Relaxed point defects in Ga2Mg3Se6 (C2)

Each is one defect in a periodic cell, named by the atoms that it adds and removes. Nearby atoms may have rearranged, and its site needn't be the most stable one. Unless it was free, the lattice is the bulk crystal's, which may come from another functional.

One Se vacancy (Ga10Mg15Se29, charge +2), relaxed in r2SCAN:
54
Lattice="-2.9943 8.3132 5.789 2.9943 8.3132 -5.789 -11.8792 0 -5.8182" pbc="T T T"
Mg -8.87 5.653 -8.741
Ga -5.894 8.296 -8.699
Mg -8.904 10.824 -8.686
Se -7.426 7.119 -7.301
Se -10.286 4.029 -7.232
Se -4.492 9.599 -7.179
Se -7.411 12.35 -7.172
Se -10.443 9.481 -7.112
Mg -5.879 5.761 -5.855
Ga -11.831 10.99 -5.865
Ga -5.946 10.904 -5.785
Mg -8.826 14.027 -5.761
Ga -8.907 2.634 -5.737
Se -10.34 1.215 -4.476
Se -7.377 4.063 -4.508
Se -10.434 12.42 -4.476
Se -4.509 12.403 -4.486
Se -1.433 9.545 -4.432
Se -7.409 9.553 -4.435
Se -4.435 7.142 -4.33
Se 1.518 7.122 -4.306
Se -7.359 15.451 -4.322
Mg -5.854 2.58 -2.906
Mg -3.011 5.627 -2.931
Ga -5.939 8.316 -2.917
Ga -0.003 8.287 -2.9
Mg -8.881 11.017 -2.934
Mg -2.982 10.96 -2.935
Mg -5.909 13.932 -2.913
Mg -8.523 5.207 -2.594
Ga -12.248 8.733 -2.603
Se -13.337 6.996 -1.563
Se -7.492 7.146 -1.489
Se -1.548 7.121 -1.468
Se -4.454 15.435 -1.51
Se -1.52 1.263 -1.379
Se -10.438 9.585 -1.375
Se -4.517 9.592 -1.391
Se -7.372 12.42 -1.379
Se -1.436 12.396 -1.367
Se -4.413 4.095 -1.349
Mg -0.312 5.304 -0.377
Ga -3.004 2.585 -0.017
Mg -5.946 5.743 0.002
Ga -5.943 10.962 -0.026
Mg -2.961 14.05 -0.027
Se -1.439 9.546 1.294
Se -7.366 9.557 1.309
Se -4.522 12.447 1.316
Se -1.543 4.004 1.399
Se -4.421 7.139 1.443
Mg -3.038 5.591 2.829
Mg -3.064 10.946 2.8
Ga -5.947 8.302 2.867

One Se vacancy (Ga10Mg15Se29, charge -2), relaxed in r2SCAN:
54
Lattice="-2.9943 8.3132 5.789 2.9943 8.3132 -5.789 -11.8792 0 -5.8182" pbc="T T T"
Mg -8.356 10.542 -8.925
Mg -8.885 5.607 -8.705
Ga -6.495 8.571 -8.491
Se -10.42 4.125 -7.36
Se -10.349 9.617 -7.266
Se -7.35 12.382 -7.192
Se -7.545 6.857 -7.03
Se -4.522 9.522 -7.006
Mg -11.825 5.655 -5.917
Ga -11.811 10.929 -5.871
Ga -5.895 11.004 -5.774
Mg -8.867 14.07 -5.835
Mg -5.994 5.519 -5.654
Ga -9.408 2.354 -5.581
Se -10.422 12.418 -4.52
Se -7.475 3.903 -4.36
Se 1.596 7.183 -4.358
Se -7.372 9.641 -4.403
Se -1.379 9.61 -4.433
Se -4.546 12.539 -4.392
Se -10.387 7.027 -4.337
Se -4.451 7.042 -4.299
Se -7.776 15.569 -4.133
Mg -8.837 5.551 -2.963
Mg -2.942 5.598 -2.901
Ga -11.826 8.312 -2.932
Ga -5.948 8.307 -2.933
Ga 0.074 8.328 -2.901
Mg -8.998 10.956 -2.876
Mg -2.974 11.023 -2.946
Mg -6.11 14.121 -2.932
Mg -6.003 2.523 -2.82
Se -1.479 1.28 -1.452
Se -13.395 7.12 -1.537
Se -7.431 7.098 -1.503
Se -1.469 7.116 -1.524
Se -4.426 15.436 -1.542
Se -10.557 9.623 -1.394
Se -4.487 9.59 -1.41
Se -7.395 12.42 -1.381
Se -1.395 12.414 -1.397
Se -4.369 4.049 -1.346
Ga -5.946 10.973 -0.074
Ga -2.879 2.629 -0.003
Mg -5.929 5.692 -0.035
Mg -2.902 14.071 -0.044
Se -1.394 9.548 1.279
Se -7.331 9.586 1.35
Se -4.499 12.445 1.262
Se -1.329 3.937 1.358
Se -4.379 7.025 1.457
Mg -2.832 5.522 2.84
Ga -5.888 8.289 2.833
Mg -2.943 10.987 2.767

One Mg vacancy (Ga10Mg14Se30, charge -2), relaxed in r2SCAN:
54
Lattice="-2.9943 8.3132 5.789 2.9943 8.3132 -5.789 -11.8792 0 -5.8182" pbc="T T T"
Ga -5.963 8.367 -8.775
Mg -8.897 5.616 -8.712
Se -7.402 7.089 -7.323
Se -10.42 9.712 -7.28
Se -10.319 4.079 -7.163
Se -4.483 9.567 -7.173
Se -7.39 12.334 -7.189
Ga -5.948 10.999 -5.872
Mg -8.857 13.941 -5.857
Ga -8.923 2.555 -5.784
Mg -5.932 5.71 -5.827
Se -7.444 4.089 -4.488
Se -10.469 12.393 -4.471
Se -10.366 1.388 -4.365
Se -7.345 9.59 -4.448
Se -1.436 9.566 -4.437
Se -4.476 12.396 -4.442
Se -10.388 7.067 -4.347
Se -4.425 7.085 -4.323
Se 1.485 7.091 -4.28
Se -7.431 15.382 -4.327
Mg -8.934 10.955 -2.955
Mg -5.968 2.648 -2.914
Mg -8.974 5.525 -2.898
Mg -2.965 5.612 -2.882
Ga -11.892 8.254 -2.925
Ga -5.951 8.294 -2.93
Mg -2.942 10.961 -2.903
Mg -5.941 13.921 -2.933
Ga 0.046 8.374 -2.833
Se -13.392 7.068 -1.498
Se -7.444 7.057 -1.538
Se -1.478 7.075 -1.488
Se -4.486 15.398 -1.489
Se -1.572 1.282 -1.373
Se -4.434 4.085 -1.375
Se -10.455 9.565 -1.423
Se -4.513 9.563 -1.382
Se -7.38 12.387 -1.375
Se -1.467 12.403 -1.328
Mg -0.052 5.631 0.037
Mg -5.953 5.699 -0.014
Ga -5.95 10.932 -0.013
Ga 0.017 10.87 -0.036
Mg -2.978 14.024 0.01
Ga -2.964 2.691 0.055
Se -1.52 4.026 1.369
Se -7.391 9.564 1.353
Se -1.449 9.566 1.391
Se -4.522 12.389 1.352
Se -4.463 7.055 1.514
Mg -2.928 5.526 2.871
Ga -5.959 8.293 2.902
Mg -2.967 10.955 2.926

One Ga vacancy (Ga9Mg15Se30, charge -3), loosely relaxed in r2SCAN:
54
Lattice="-2.9943 8.3132 5.789 2.9943 8.3132 -5.789 -11.8792 0 -5.8182" pbc="T T T"
Mg -8.805 5.53 -8.828
Ga -5.925 8.282 -8.714
Mg -8.981 10.89 -8.701
Se -7.426 7.085 -7.307
Se -10.471 9.622 -7.24
Se -4.497 9.582 -7.176
Se -7.368 12.382 -7.164
Se -10.321 4.122 -7.143
Ga -8.889 2.631 -5.847
Mg -5.931 5.689 -5.839
Mg -11.873 5.763 -5.824
Ga -5.958 10.945 -5.814
Mg -8.944 13.926 -5.689
Se -1.418 9.546 -4.471
Se -10.401 12.347 -4.459
Se -4.498 12.382 -4.457
Se -10.317 1.289 -4.442
Se -7.456 4.096 -4.449
Se 1.489 6.982 -4.354
Se -7.371 9.568 -4.423
Se -10.411 7.093 -4.269
Se -4.446 7.058 -4.316
Se -7.376 15.426 -4.327
Mg -5.935 2.648 -2.912
Mg -8.95 5.602 -2.91
Mg -2.914 5.603 -2.914
Ga -12.036 8.342 -2.933
Ga -5.935 8.306 -2.914
Ga 0.167 8.346 -2.893
Mg -9.01 10.995 -2.945
Mg -2.859 11.001 -2.883
Mg -5.936 13.917 -2.913
Se -1.456 7.096 -1.554
Se -13.358 6.983 -1.469
Se -7.424 7.061 -1.508
Se -4.499 15.428 -1.496
Se -1.556 1.294 -1.385
Se -4.414 4.098 -1.375
Se -10.454 9.546 -1.355
Se -4.5 9.573 -1.407
Se -7.373 12.379 -1.37
Se -1.469 12.355 -1.371
Mg -2.928 13.929 -0.137
Ga -2.982 2.635 0.022
Mg -5.94 5.692 0.013
Ga -5.911 10.946 -0.013
Se -1.549 4.127 1.316
Se -7.375 9.584 1.349
Se -4.5 12.381 1.339
Se -1.4 9.613 1.411
Se -4.449 7.092 1.483
Ga -5.951 8.285 2.891
Mg -2.887 10.885 2.871
Mg -3.063 5.537 2.997

One interstitial Se atom (Ga10Mg15Se31, charge -2), relaxed in r2SCAN:
56
Lattice="-2.9943 8.3132 5.789 2.9943 8.3132 -5.789 -11.8792 0 -5.8182" pbc="T T T"
Mg -9.124 10.988 -8.782
Mg -8.97 5.558 -8.696
Ga -6.121 8.265 -8.743
Se -1.986 8.271 -7.645
Se -7.499 6.981 -7.262
Se -7.643 12.466 -7.283
Se -4.874 9.621 -7.206
Se -10.401 4.099 -7.098
Se -10.276 9.358 -7.147
Ga -6.282 10.997 -5.906
Mg -5.947 5.646 -5.773
Mg -9.094 13.988 -5.79
Ga -8.953 2.629 -5.736
Ga -11.578 10.728 -5.633
Se -4.804 12.42 -4.73
Se -10.52 1.288 -4.484
Se -7.449 3.993 -4.376
Se -7.536 9.562 -4.394
Se -7.6 15.443 -4.391
Se -4.462 7.107 -4.337
Se 1.492 7.108 -4.31
Se -1.434 9.694 -4.33
Se -10.346 12.327 -4.256
Se -10.451 7.025 -4.222
Ga -5.95 8.373 -2.955
Mg -5.739 14.342 -2.992
Mg -8.899 5.557 -2.867
Mg -3.032 5.6 -2.894
Ga -0.019 8.324 -2.868
Mg -2.994 11.333 -2.938
Mg -5.878 2.279 -2.801
Ga -11.952 8.217 -2.78
Mg -8.8 10.994 -2.694
Se -3.247 13.814 -2.395
Se -4.461 9.743 -1.563
Se -13.583 7.052 -1.491
Se -7.426 7.128 -1.531
Se -1.526 7.084 -1.493
Se -7.245 12.708 -1.502
Se -1.569 1.339 -1.435
Se -4.523 4.084 -1.367
Se -10.508 9.581 -1.314
Se -1.044 12.104 -1.11
Ga -5.823 11.205 -0.235
Ga -3.034 2.666 -0.048
Mg -2.697 13.755 0.022
Mg -0.098 5.703 0.074
Mg -5.999 5.762 0.082
Se -7.32 9.905 1.012
Se -4.385 7.447 1.212
Se -1.757 4.201 1.381
Se -4.45 12.476 1.363
Se -1.349 9.512 1.456
Ga -6.016 8.562 2.623
Mg -3.454 5.734 2.936
Mg -2.949 10.957 2.884

One interstitial Se atom (Ga10Mg15Se31, charge -1, atomic moments summing to 0.6 μB), loosely relaxed in r2SCAN:
56
Lattice="-2.9943 8.3132 5.789 2.9943 8.3132 -5.789 -11.8792 0 -5.8182" pbc="T T T"
Ga -6.054 8.27 -8.777
Mg -9.055 10.987 -8.773
Mg -8.945 5.594 -8.671
Se -1.984 8.027 -7.601
Se -7.462 7.051 -7.279
Se -7.543 12.449 -7.273
Se -4.722 9.606 -7.246
Se -10.4 4.097 -7.121
Se -10.31 9.424 -7.147
Ga -6.139 10.994 -5.919
Ga -8.938 2.64 -5.781
Mg -5.941 5.701 -5.784
Mg -9.067 13.974 -5.836
Ga -11.659 10.771 -5.687
Se -4.684 12.442 -4.698
Se -10.464 1.296 -4.489
Se -7.464 4.053 -4.428
Se -7.46 9.596 -4.448
Se -7.571 15.432 -4.449
Se -10.437 7.063 -4.278
Se -4.433 7.125 -4.339
Se 1.51 7.154 -4.262
Se -1.468 9.705 -4.312
Se -10.397 12.357 -4.321
Ga -5.929 8.389 -2.969
Mg -5.881 14.173 -3.03
Mg -5.92 2.446 -2.912
Mg -8.91 5.601 -2.91
Mg -3.019 5.625 -2.88
Mg -3.029 11.348 -2.895
Ga -11.936 8.248 -2.841
Ga -0.035 8.347 -2.849
Mg -8.843 10.987 -2.79
Se -3.457 13.947 -2.067
Se -7.442 7.166 -1.57
Se -13.534 7.091 -1.504
Se -1.537 7.108 -1.472
Se -4.475 9.74 -1.514
Se -7.316 12.628 -1.472
Se -1.615 1.255 -1.396
Se -4.49 4.058 -1.397
Se -10.497 9.589 -1.359
Se -1.146 12.196 -1.16
Ga -5.873 11.16 -0.185
Mg -5.991 5.752 -0.064
Ga -3.04 2.644 -0.016
Mg -0.087 5.707 0.053
Mg -2.73 13.731 0.254
Se -7.374 9.812 1.049
Se -4.453 7.311 1.272
Se -1.711 4.172 1.372
Se -1.394 9.53 1.421
Se -4.509 12.387 1.455
Ga -6.034 8.532 2.645
Mg -3.32 5.724 2.941
Mg -2.971 10.892 2.946

One interstitial Mg atom (Ga10Mg16Se30, charge +2), loosely relaxed in r2SCAN:
56
Lattice="-2.9943 8.3132 5.789 2.9943 8.3132 -5.789 -11.8792 0 -5.8182" pbc="T T T"
Mg -8.904 5.673 -8.737
Ga -5.955 8.409 -8.687
Mg -8.923 10.949 -8.738
Se -7.423 7.153 -7.32
Se -10.339 4.144 -7.187
Se -10.438 9.599 -7.18
Se -4.47 9.593 -7.176
Se -7.368 12.383 -7.177
Mg -8.969 13.971 -5.904
Ga -8.941 2.747 -5.791
Mg -5.927 5.801 -5.812
Ga -5.925 10.952 -5.81
Se -10.325 1.283 -4.5
Se -7.449 4.142 -4.472
Se -7.39 9.592 -4.452
Se -10.478 12.448 -4.493
Se -10.35 7.144 -4.361
Se -1.417 9.597 -4.444
Se -4.483 12.385 -4.44
Se -4.44 7.149 -4.29
Se 1.527 7.162 -4.322
Se -7.464 15.315 -4.289
Mg -8.986 5.574 -2.964
Ga -11.946 8.267 -3.026
Mg -8.877 11.092 -3.008
Mg -2.946 5.673 -2.884
Ga 0.012 8.335 -2.903
Ga -5.906 8.416 -2.933
Mg -2.931 10.946 -2.883
Mg -5.859 13.888 -2.864
Mg -5.971 2.785 -2.821
Se -7.383 7.002 -1.541
Se -13.397 7.161 -1.521
Se -1.501 7.164 -1.48
Se -10.506 9.721 -1.498
Se -4.501 15.46 -1.464
Se -1.449 12.439 -1.363
Se -7.4 12.453 -1.357
Se -1.513 1.304 -1.348
Se -4.369 4.139 -1.335
Se -4.521 9.594 -1.329
Ga -2.956 2.659 0.025
Mg -0.009 5.751 -0.023
Mg -8.92 8.345 -0.019
Ga -0.013 10.969 -0.036
Ga -5.909 11.056 -0.042
Mg -2.959 14.064 0.009
Mg -5.878 5.662 0.077
Se -1.459 9.61 1.334
Se -1.521 4.13 1.352
Se -4.51 12.455 1.352
Se -4.444 7.163 1.487
Se -7.338 9.723 1.462
Mg -2.981 5.634 2.89
Mg -2.981 10.982 2.886
Ga -5.9 8.268 2.988

One interstitial Mg atom (Ga10Mg16Se30, charge +1, atomic moments summing to 0.6 μB), loosely relaxed in r2SCAN:
56
Lattice="-2.9943 8.3132 5.789 2.9943 8.3132 -5.789 -11.8792 0 -5.8182" pbc="T T T"
Mg -8.944 5.688 -8.735
Ga -5.982 8.408 -8.675
Mg -8.911 10.946 -8.725
Se -7.44 7.139 -7.308
Se -10.406 4.168 -7.24
Se -10.453 9.614 -7.177
Se -4.477 9.584 -7.163
Se -7.367 12.394 -7.164
Mg -8.971 13.976 -5.89
Ga -8.938 2.793 -5.78
Mg -5.938 5.777 -5.806
Ga -5.926 10.947 -5.806
Se -10.344 1.281 -4.462
Se -1.411 9.615 -4.45
Se -10.499 12.463 -4.493
Se -7.381 4.162 -4.389
Se -10.351 7.091 -4.39
Se -7.369 9.577 -4.448
Se -4.489 12.388 -4.435
Se -4.405 7.138 -4.34
Se 1.536 7.213 -4.34
Se -7.472 15.332 -4.291
Mg -8.962 5.573 -2.958
Ga -11.898 8.26 -3.03
Mg -8.898 11.072 -3.033
Mg -2.925 5.684 -2.891
Ga 0.005 8.343 -2.905
Ga -5.862 8.385 -2.949
Mg -2.937 10.938 -2.883
Mg -5.897 13.883 -2.865
Mg -5.948 2.763 -2.797
Se -7.364 7.003 -1.535
Se -13.379 7.153 -1.537
Se -1.536 7.222 -1.473
Se -10.484 9.693 -1.528
Se -4.5 15.416 -1.453
Se -1.521 1.288 -1.357
Se -4.496 9.566 -1.358
Se -1.462 12.443 -1.362
Se -7.473 12.468 -1.421
Se -4.346 4.142 -1.332
Mg -0.04 5.753 -0.071
Ga -5.898 11.096 -0.069
Ga -2.935 2.665 0.022
Mg -8.911 8.358 -0.024
Ga -0.027 10.979 -0.027
Mg -2.954 14.058 0.05
Mg -5.877 5.646 0.072
Se -1.447 9.604 1.348
Se -1.509 4.133 1.36
Se -4.465 12.469 1.407
Se -4.459 7.144 1.498
Se -7.344 9.709 1.479
Mg -2.98 5.629 2.895
Mg -2.983 10.982 2.89
Ga -5.936 8.263 2.982

One interstitial Ga atom (Ga11Mg15Se30, charge +3), loosely relaxed in r2SCAN:
56
Lattice="-2.9943 8.3132 5.789 2.9943 8.3132 -5.789 -11.8792 0 -5.8182" pbc="T T T"
Ga -5.935 8.285 -8.667
Mg -8.895 5.65 -8.609
Mg -8.861 10.884 -8.621
Se -7.442 7.136 -7.221
Se -10.347 4.112 -7.101
Se -4.495 9.539 -7.126
Se -10.495 9.566 -7.064
Se -7.391 12.391 -7.111
Mg -5.947 5.705 -5.788
Ga -5.93 10.926 -5.805
Ga -8.939 2.627 -5.728
Mg -8.921 14.009 -5.747
Mg -11.843 5.611 -5.648
Se -10.37 1.229 -4.413
Se -7.475 4.088 -4.419
Se -1.474 9.534 -4.406
Se -7.364 9.595 -4.391
Se -10.5 12.416 -4.394
Se -4.521 12.408 -4.429
Se -10.398 7.132 -4.281
Se -4.404 7.115 -4.307
Se -7.422 15.443 -4.319
Se 1.438 7.106 -4.162
Ga -6.025 8.177 -2.974
Mg -2.914 11.065 -2.959
Mg -6.005 2.578 -2.91
Mg -3.101 5.544 -2.875
Mg -8.933 5.59 -2.868
Ga 0.002 8.433 -2.853
Mg -8.929 10.955 -2.873
Mg -5.963 13.963 -2.928
Ga -11.855 8.185 -2.762
Se -4.423 15.425 -1.555
Se -1.55 7.047 -1.387
Se -13.464 7.11 -1.425
Se -7.472 7.125 -1.445
Se -10.508 9.608 -1.358
Se -4.498 9.662 -1.377
Se -1.504 1.229 -1.314
Se -4.435 3.997 -1.336
Se -7.362 12.422 -1.349
Se -1.477 12.472 -1.334
Mg -6.023 5.599 -0.086
Ga -2.987 2.582 0.037
Ga -2.997 8.362 0.043
Ga -0.003 11.068 -0.024
Mg -2.991 14.116 0.033
Ga -5.979 11.073 0.094
Se -7.366 9.575 1.32
Se -1.542 3.997 1.415
Se -4.508 12.481 1.404
Se -4.439 7.043 1.47
Se -1.487 9.672 1.452
Ga -5.982 8.443 2.928
Mg -2.882 5.54 2.953
Mg -3.062 11.083 3.029

One interstitial Ga atom (Ga11Mg15Se30, charge +1), relaxed in r2SCAN:
56
Lattice="-2.9943 8.3132 5.789 2.9943 8.3132 -5.789 -11.8792 0 -5.8182" pbc="T T T"
Mg -8.909 5.594 -8.718
Ga -5.946 8.261 -8.717
Mg -8.886 10.929 -8.728
Se -7.464 7.093 -7.3
Se -10.349 4.072 -7.171
Se -4.499 9.505 -7.15
Se -7.373 12.352 -7.158
Se -10.379 9.555 -7.137
Ga -8.923 2.598 -5.819
Mg -6.028 5.64 -5.845
Mg -11.865 5.715 -5.822
Ga -11.846 10.927 -5.809
Ga -5.947 10.895 -5.805
Mg -8.9 14.007 -5.837
Ga -2.098 7.357 -4.984
Se -10.359 1.224 -4.463
Se -7.439 9.565 -4.451
Se -10.446 12.418 -4.471
Se -4.507 12.365 -4.478
Se -7.49 4.032 -4.444
Se -10.352 7.071 -4.33
Se 1.5 7.101 -4.309
Se -1.324 9.742 -4.311
Se -7.417 15.417 -4.347
Se -4.651 6.972 -4.179
Mg -6.012 13.86 -2.99
Mg -5.967 2.59 -2.905
Mg -2.907 5.529 -2.907
Mg -8.927 5.563 -2.902
Ga -11.862 8.275 -2.933
Mg -8.95 10.979 -2.914
Ga -6.115 8.337 -2.832
Ga 0.075 8.264 -2.797
Mg -3.053 11.01 -2.836
Se -4.306 15.243 -1.702
Se -13.387 7.081 -1.536
Se -1.537 7.112 -1.466
Se -1.524 1.195 -1.366
Se -4.415 4.055 -1.39
Se -7.536 7.064 -1.419
Se -4.565 9.542 -1.389
Se -10.458 9.569 -1.391
Se -7.391 12.405 -1.355
Se -1.404 12.371 -1.356
Ga -2.91 2.676 -0.091
Mg -5.946 5.688 -0.019
Ga -5.976 10.914 -0.016
Mg -2.933 13.887 0.055
Se -1.512 4.079 1.323
Se -7.408 9.545 1.337
Se -1.401 9.536 1.338
Se -4.366 7.087 1.381
Se -4.484 12.244 1.37
Ga -5.856 8.332 2.748
Mg -2.969 5.596 2.87
Mg -2.914 10.859 2.918

One interstitial Ga atom (Ga11Mg15Se30, charge +2, atomic moments summing to 0.7 μB), relaxed in r2SCAN:
56
Lattice="-2.9943 8.3132 5.789 2.9943 8.3132 -5.789 -11.8792 0 -5.8182" pbc="T T T"
Ga -5.94 8.29 -8.661
Mg -8.9 5.643 -8.643
Mg -8.876 10.904 -8.642
Se -7.462 7.135 -7.235
Se -10.313 4.101 -7.097
Se -10.47 9.56 -7.09
Se -4.52 9.565 -7.122
Se -7.401 12.403 -7.126
Mg -5.966 5.727 -5.781
Ga -5.967 10.939 -5.793
Ga -11.849 11.035 -5.804
Mg -8.905 14.033 -5.753
Ga -8.896 2.628 -5.735
Mg -11.814 5.613 -5.666
Se -10.348 1.251 -4.413
Se -7.465 4.097 -4.403
Se -7.437 9.584 -4.445
Se -1.454 9.554 -4.39
Se -10.457 12.436 -4.406
Se -4.548 12.415 -4.435
Se -10.378 7.124 -4.272
Se -4.436 7.123 -4.299
Se -7.413 15.444 -4.297
Se 1.504 7.122 -4.249
Ga -6.056 8.237 -2.98
Mg -2.944 11.06 -2.951
Mg -5.992 2.597 -2.886
Mg -3.075 5.54 -2.915
Mg -8.929 5.591 -2.866
Ga 0.038 8.38 -2.882
Mg -8.932 10.965 -2.873
Mg -5.967 13.956 -2.893
Ga -11.811 8.235 -2.753
Se -1.42 6.928 -1.507
Se -7.484 7.126 -1.458
Se -4.637 9.716 -1.484
Se -4.488 15.437 -1.475
Se -13.43 7.122 -1.435
Se -1.533 1.249 -1.324
Se -4.435 4.035 -1.331
Se -10.425 9.587 -1.297
Se -7.412 12.442 -1.34
Se -1.467 12.424 -1.303
Mg -6.04 5.621 -0.068
Ga -2.991 2.609 0.039
Ga -2.984 8.329 0.021
Mg -2.992 14.084 0.034
Ga -6.021 11.041 0.059
Se -7.398 9.566 1.347
Se -1.547 4.033 1.413
Se -4.517 12.426 1.374
Se -4.547 6.954 1.574
Se -1.355 9.707 1.56
Mg -2.91 5.546 2.987
Ga -6.019 8.391 2.954
Mg -3.04 11.066 3.023

Se in place of one Mg atom (Ga10Mg14Se31, charge +2), loosely relaxed in r2SCAN:
55
Lattice="-2.9943 8.3132 5.789 2.9943 8.3132 -5.789 -11.8792 0 -5.8182" pbc="T T T"
Ga -5.927 8.413 -8.782
Se -8.894 5.641 -8.709
Mg -8.892 11.048 -8.717
Se -7.607 7.168 -7.293
Se -4.541 9.545 -7.161
Se -10.383 9.611 -7.161
Se -7.348 12.425 -7.165
Se -10.458 4.035 -7.05
Mg -8.847 14.101 -5.893
Ga -8.862 2.617 -5.794
Mg -5.933 5.605 -5.81
Ga -5.942 10.967 -5.796
Se -10.313 12.353 -4.578
Se -10.404 1.286 -4.484
Se -7.375 9.505 -4.524
Se -4.49 12.39 -4.452
Se -7.471 4.063 -4.435
Se -4.46 7.068 -4.386
Se -1.363 9.54 -4.446
Se -10.36 7.126 -4.325
Se 1.695 7.159 -4.297
Se -7.447 15.383 -4.238
Mg -2.991 5.585 -2.959
Mg -5.923 2.599 -2.898
Mg -8.901 5.626 -2.913
Ga -11.888 8.304 -2.922
Ga -5.948 8.252 -2.935
Mg -8.871 10.858 -2.914
Mg -2.974 10.916 -2.925
Mg -5.906 13.896 -2.856
Ga 0.013 8.413 -2.814
Se -1.461 7.073 -1.566
Se -13.416 7.128 -1.518
Se -7.454 7.106 -1.495
Se -4.412 4.076 -1.367
Se -4.519 9.535 -1.415
Se -10.464 9.559 -1.375
Se -7.387 12.343 -1.384
Se -1.423 12.378 -1.382
Se -4.438 15.383 -1.43
Se -1.526 1.193 -1.298
Ga -2.961 2.651 -0.028
Mg -5.949 5.712 -0.016
Ga -5.944 10.881 -0.015
Ga -0.034 10.936 -0.016
Mg -2.967 13.914 -0.011
Mg -0.05 5.784 0.074
Se -1.554 4.11 1.342
Se -1.43 9.561 1.349
Se -7.374 9.532 1.379
Se -4.506 12.346 1.358
Se -4.442 7.103 1.467
Mg -2.988 5.626 2.882
Ga -5.949 8.252 2.904
Mg -3.023 10.86 2.886

Se in place of one Mg atom (Ga10Mg14Se31, charge -2), loosely relaxed in r2SCAN:
55
Lattice="-2.9943 8.3132 5.789 2.9943 8.3132 -5.789 -11.8792 0 -5.8182" pbc="T T T"
Mg -8.821 10.992 -8.926
Ga -5.825 8.033 -8.486
Se -10.463 5.253 -8.369
Se -7.409 6.766 -7.389
Se -10.423 9.665 -7.343
Se -7.345 12.399 -7.227
Se -4.404 9.528 -7.084
Se -10.66 3.392 -6.42
Ga -5.915 10.932 -5.87
Mg -5.938 5.635 -5.803
Ga -11.739 11.003 -5.817
Mg -8.873 13.997 -5.776
Ga -8.714 2.346 -5.643
Se -7.375 9.594 -4.494
Se -1.442 9.698 -4.532
Se -4.475 12.399 -4.489
Se -10.45 12.479 -4.48
Se -7.373 3.98 -4.395
Se -10.369 7.089 -4.42
Se -4.438 7.085 -4.366
Se 1.463 7.156 -4.307
Se -7.297 15.368 -4.315
Se -10.144 1.03 -4.216
Mg -8.912 5.571 -3.025
Ga -11.845 8.289 -2.967
Ga -5.95 8.3 -2.98
Ga -0.072 8.42 -2.979
Mg -8.976 11.033 -3.01
Mg -2.915 5.683 -2.935
Mg -2.947 10.993 -2.903
Mg -5.896 13.873 -2.905
Mg -5.885 2.589 -2.847
Se -7.433 7.051 -1.583
Se -1.539 1.364 -1.478
Se -13.33 7.097 -1.531
Se -1.613 7.32 -1.512
Se -4.45 15.395 -1.503
Se -4.388 4.159 -1.412
Se -10.332 9.484 -1.434
Se -4.538 9.579 -1.428
Se -7.386 12.362 -1.402
Se -1.43 12.411 -1.345
Mg 0.13 5.821 -0.347
Ga -2.923 2.737 -0.051
Mg -5.945 5.724 -0.036
Ga -5.984 10.93 -0.047
Mg -2.971 14.01 0.01
Se -1.56 4.24 1.28
Se -7.415 9.538 1.32
Se -4.571 12.397 1.282
Se -1.359 9.652 1.375
Se -4.466 7.103 1.48
Mg -2.988 5.637 2.912
Ga -5.962 8.333 2.884
Mg -2.795 11.236 2.852

Se in place of one Mg atom (Ga10Mg14Se31, charge -4), relaxed in r2SCAN:
55
Lattice="-2.9943 8.3132 5.789 2.9943 8.3132 -5.789 -11.8792 0 -5.8182" pbc="T T T"
Mg -8.976 10.713 -8.887
Ga -5.907 8.031 -8.433
Se -7.486 6.803 -7.275
Se -7.404 12.287 -7.211
Se -10.576 9.696 -7.145
Se -4.449 9.48 -7.024
Se -10.012 3.719 -6.821
Ga -5.946 10.908 -5.807
Mg -8.879 13.939 -5.756
Mg -5.998 5.576 -5.745
Ga -11.82 11.124 -5.705
Ga -8.684 2.318 -5.594
Se 1.396 8.425 -4.638
Se -4.561 12.461 -4.462
Se -10.401 6.976 -4.431
Se -7.399 9.552 -4.442
Se -10.489 12.55 -4.353
Se -7.289 3.871 -4.262
Se -4.439 6.96 -4.294
Se -1.699 9.807 -4.316
Se -10.14 1.007 -4.25
Se -7.36 15.338 -4.232
Se 0.874 5.592 -3.194
Mg -8.938 5.462 -3.017
Ga -5.943 8.233 -2.963
Ga -11.827 8.256 -2.977
Mg -9.046 10.981 -2.979
Mg -2.863 5.52 -2.862
Ga -0.231 8.435 -2.856
Mg -5.883 13.942 -2.798
Mg -5.767 2.472 -2.74
Mg -3.06 11.19 -2.735
Se -1.434 1.515 -1.864
Se -7.414 6.932 -1.583
Se -13.312 6.996 -1.58
Se -7.472 12.377 -1.45
Se -4.305 15.479 -1.516
Se -10.29 9.355 -1.4
Se -4.602 9.583 -1.423
Se -4.262 3.935 -1.318
Se -1.695 7.239 -1.349
Se -1.428 12.595 -1.257
Mg 0.257 5.692 -0.548
Mg -5.867 5.527 -0.141
Ga -6.073 10.946 -0.059
Ga -2.645 2.181 0.214
Mg -2.775 14.381 0.237
Se -4.635 12.446 1.082
Se -1.388 4.058 1.215
Se -7.447 9.445 1.254
Se -4.425 6.945 1.382
Se -1.373 9.66 1.408
Ga -5.845 8.315 2.728
Mg -2.88 5.489 2.79
Mg -2.684 11.434 2.771
